Relaxed crystal structures

P2Se3 (I213), relaxed in r2SCAN:
{"group": "I2_13", "cell": {"a": 9.554}, "sites": [["P", "8a", 0.1069, 0.1069, 0.1069], ["Se", "12b", 0.2681, 0, 0.25]]}

BPSe3 (P213), relaxed in r2SCAN:
{"group": "P2_13", "cell": {"a": 8.956}, "sites": [["B", "4a", 0.6213, 0.6213, 0.6213], ["P", "4a", 0.1491, 0.1491, 0.1491], ["Se", "12b", 0.2619, 0.0427, 0.3528]]}

P2SeS2 (P43212), relaxed in r2SCAN:
{"group": "P4_32_12", "cell": {"a": 8.533, "c": 8.323}, "sites": [["P", "8b", 0.0705, 0.3268, 0.4498], ["S", "8b", 0.8807, 0.6747, 0.6981], ["Se", "4a", 0.9368, 0.9368, 0]]}

P2SeS2 (I212121), no spin, relaxed in r2SCAN:
{"group": "I2_12_12_1", "cell": {"a": 9.236, "b": 9.663, "c": 8.928}, "sites": [["P", "8d", 0.1054, 0.1035, 0.1057], ["S", "4a", 0.2569, 0, 0.25], ["S", "4b", 0.25, 0.2474, 0], ["Se", "4c", 0, 0.25, 0.2776]]}

P2S3 (I213), no spin, relaxed in r2SCAN:
{"group": "I2_13", "cell": {"a": 9.142}, "sites": [["P", "8a", 0.1038, 0.1038, 0.1038], ["S", "12b", 0.2559, 0, 0.25]]}

Si2P2Se (Cmc21), relaxed in r2SCAN:
{"group": "Cmc2_1", "cell": {"a": 11.036, "b": 6.442, "c": 6.011}, "sites": [["Si", "8b", 0.1709, 0.1577, 0.28], ["P", "8b", 0.1641, 0.1719, 0.6574], ["Se", "4a", 0, 0.3191, 0.1466]]}

P4SeS5 (C2221), relaxed in r2SCAN:
{"group": "C222_1", "cell": {"a": 11.786, "b": 12.139, "c": 8.352}, "sites": [["P", "8c", 0.1994, 0.128, 0.4515], ["P", "8c", 0.3748, 0.7982, 0.7993], ["S", "8c", 0.7755, 0.897, 0.7008], ["S", "8c", 0.6008, 0.2239, 0.551], ["S", "4b", 0, 0.5789, 0.25], ["Se", "4a", 0.939, 0, 0]]}
